Relaxed surfaces of Ba2Ag14Pd3 (R-3m)

Miller indices refer to the conventional cell with roughly a = 9.6 Å, c = 14.1 Å. A slab's termination, or an adsorbate's site, needn't be the most stable one. Unless it was free, the lattice is the bulk crystal's, which may come from another functional.

A (10-11) slab with O added as an adsorbate (28 Ag, 4 Ba, 1 O and 6 Pd atoms), relaxed in RPBE with the first 23 atoms held:
39
Lattice="7.4852 0 0 1.8439 14.8563 0 0 0 23.1834" pbc="T T F"
Pd 1.238 7.724 6.905
Ba 6.304 5.58 7.712
Ag 5.726 1.689 7.847
Ag 2.367 5.406 7.886
Ag 6.557 9.094 7.919
Ag 3.276 12.879 7.874
Ba 7.097 12.881 7.86
Ag 2.801 0.577 8.183
Ag 0.909 2.697 8.248
Ag 1.843 10.166 8.195
Ag 3.709 7.998 8.276
Ag 3.656 3.21 9.229
Ag 4.565 10.667 9.263
Ag 0.026 0.011 9.513
Ag 8.389 7.431 9.679
Pd 4.717 0.778 10.265
Ag 6.384 3.113 10.33
Pd 1.383 4.529 10.342
Pd 2.305 11.957 10.342
Ag 4.707 13.477 10.33
Ag 3.868 5.945 10.354
Pd 5.534 8.279 10.418
Ag 7.388 10.437 10.353
Ag 1.856 1.634 11.017
Ag 2.766 9.138 11.153
Ag 7.531 13.279 11.36
Ag 6.59 5.857 11.458
Ag 6.538 1.062 12.423
Ag 1.824 6.372 12.412
Ag 2.779 13.757 12.473
Ag 7.347 8.433 12.591
Ag 7.877 3.65 12.803
Ag 4.464 7.341 12.811
Ag 8.796 11.172 12.827
Ag 5.54 14.85 12.762
Ba 3.945 3.494 12.993
Ba 5.173 11.056 13.386
Pd 1.518 1.332 13.795
O 7.194 10.194 13.948

A (10-11) slab with O added as an adsorbate (28 Ag, 4 Ba, 1 O and 6 Pd atoms), relaxed in RPBE with the first 23 atoms held:
39
Lattice="7.4852 0 0 1.8439 14.8563 0 0 0 23.1834" pbc="T T F"
Pd 1.238 7.724 6.905
Ba 6.304 5.58 7.712
Ag 5.726 1.689 7.847
Ag 2.367 5.406 7.886
Ag 6.557 9.094 7.919
Ag 3.276 12.879 7.874
Ba 7.097 12.881 7.86
Ag 2.801 0.577 8.183
Ag 0.909 2.697 8.248
Ag 1.843 10.166 8.195
Ag 3.709 7.998 8.276
Ag 3.656 3.21 9.229
Ag 4.565 10.667 9.263
Ag 0.026 0.011 9.513
Ag 8.389 7.431 9.679
Pd 4.717 0.778 10.265
Ag 6.384 3.113 10.33
Pd 1.383 4.529 10.342
Pd 2.305 11.957 10.342
Ag 4.707 13.477 10.33
Ag 3.868 5.945 10.354
Pd 5.534 8.279 10.418
Ag 7.388 10.437 10.353
Ag 1.852 1.636 11.025
Ag 2.728 9.075 11.163
Ag 6.583 5.855 11.422
Ag 7.529 13.259 11.426
Ag 6.528 1.072 12.432
Ag 1.869 6.38 12.391
Ag 7.531 8.521 12.531
Ag 2.778 13.779 12.477
Ag 3.697 0.015 12.767
Ag 7.876 3.669 12.802
Ag 1.416 11.111 12.808
Ag 4.475 7.392 12.885
Ba 3.955 3.52 12.982
Ba 5.087 10.979 13.334
Pd 1.516 1.354 13.801
O 5.775 8.892 13.848

A (10-11) slab (28 Ag, 4 Ba and 6 Pd atoms), relaxed in RPBE with the first 23 atoms held:
38
Lattice="7.4852 0 0 1.8439 14.8563 0 0 0 23.1834" pbc="T T F"
Pd 1.238 7.724 6.905
Ba 6.304 5.58 7.712
Ag 5.726 1.689 7.847
Ag 2.367 5.406 7.886
Ag 6.557 9.094 7.919
Ag 3.276 12.879 7.874
Ba 7.097 12.881 7.86
Ag 2.801 0.577 8.183
Ag 0.909 2.697 8.248
Ag 1.843 10.166 8.195
Ag 3.709 7.998 8.276
Ag 3.656 3.21 9.229
Ag 4.565 10.667 9.263
Ag 0.026 0.011 9.513
Ag 8.389 7.431 9.679
Pd 4.717 0.778 10.265
Ag 6.384 3.113 10.33
Pd 1.383 4.529 10.342
Pd 2.305 11.957 10.342
Ag 4.707 13.477 10.33
Ag 3.868 5.945 10.354
Pd 5.534 8.279 10.418
Ag 7.388 10.437 10.353
Ag 1.862 1.622 11.012
Ag 2.735 9.038 11.159
Ag 7.539 13.252 11.423
Ag 6.601 5.852 11.461
Ag 6.54 1.057 12.416
Ag 1.858 6.355 12.448
Ag 7.444 8.479 12.517
Ag 2.769 13.737 12.504
Ag 7.877 3.648 12.808
Ag 4.527 7.357 12.845
Ba 4.989 11.021 12.834
Ag 8.814 11.031 12.816
Ag 5.536 14.813 12.773
Ba 3.945 3.472 12.99
Pd 1.52 1.327 13.785

A (10-11) slab with CO added as an adsorbate (28 Ag, 4 Ba, 1 C, 1 O and 6 Pd atoms), relaxed in RPBE with the first 23 atoms held:
40
Lattice="7.4852 0 0 1.8439 14.8563 0 0 0 23.1834" pbc="T T F"
Pd 1.238 7.724 6.905
Ba 6.304 5.58 7.712
Ag 5.726 1.689 7.847
Ag 2.367 5.406 7.886
Ag 6.557 9.094 7.919
Ag 3.276 12.879 7.874
Ba 7.097 12.881 7.86
Ag 2.801 0.577 8.183
Ag 0.909 2.697 8.248
Ag 1.843 10.166 8.195
Ag 3.709 7.998 8.276
Ag 3.656 3.21 9.229
Ag 4.565 10.667 9.263
Ag 0.026 0.011 9.513
Ag 8.389 7.431 9.679
Pd 4.717 0.778 10.265
Ag 6.384 3.113 10.33
Pd 1.383 4.529 10.342
Pd 2.305 11.957 10.342
Ag 4.707 13.477 10.33
Ag 3.868 5.945 10.354
Pd 5.534 8.279 10.418
Ag 7.388 10.437 10.353
Ag 1.844 1.617 11.061
Ag 2.74 9.055 11.171
Ag 7.546 13.262 11.415
Ag 6.602 5.857 11.456
Ag 6.58 1.067 12.417
Ag 1.859 6.364 12.441
Ag 7.446 8.49 12.515
Ag 2.781 13.805 12.484
Ag 7.871 3.659 12.805
Ag 4.525 7.366 12.843
Ag 8.807 11.049 12.811
Ba 4.99 11.054 12.838
Ag 5.545 14.811 12.767
Ba 3.988 3.498 13.003
Pd 1.565 1.373 13.961
C 2.192 1.958 15.663
O 2.377 2.128 16.8
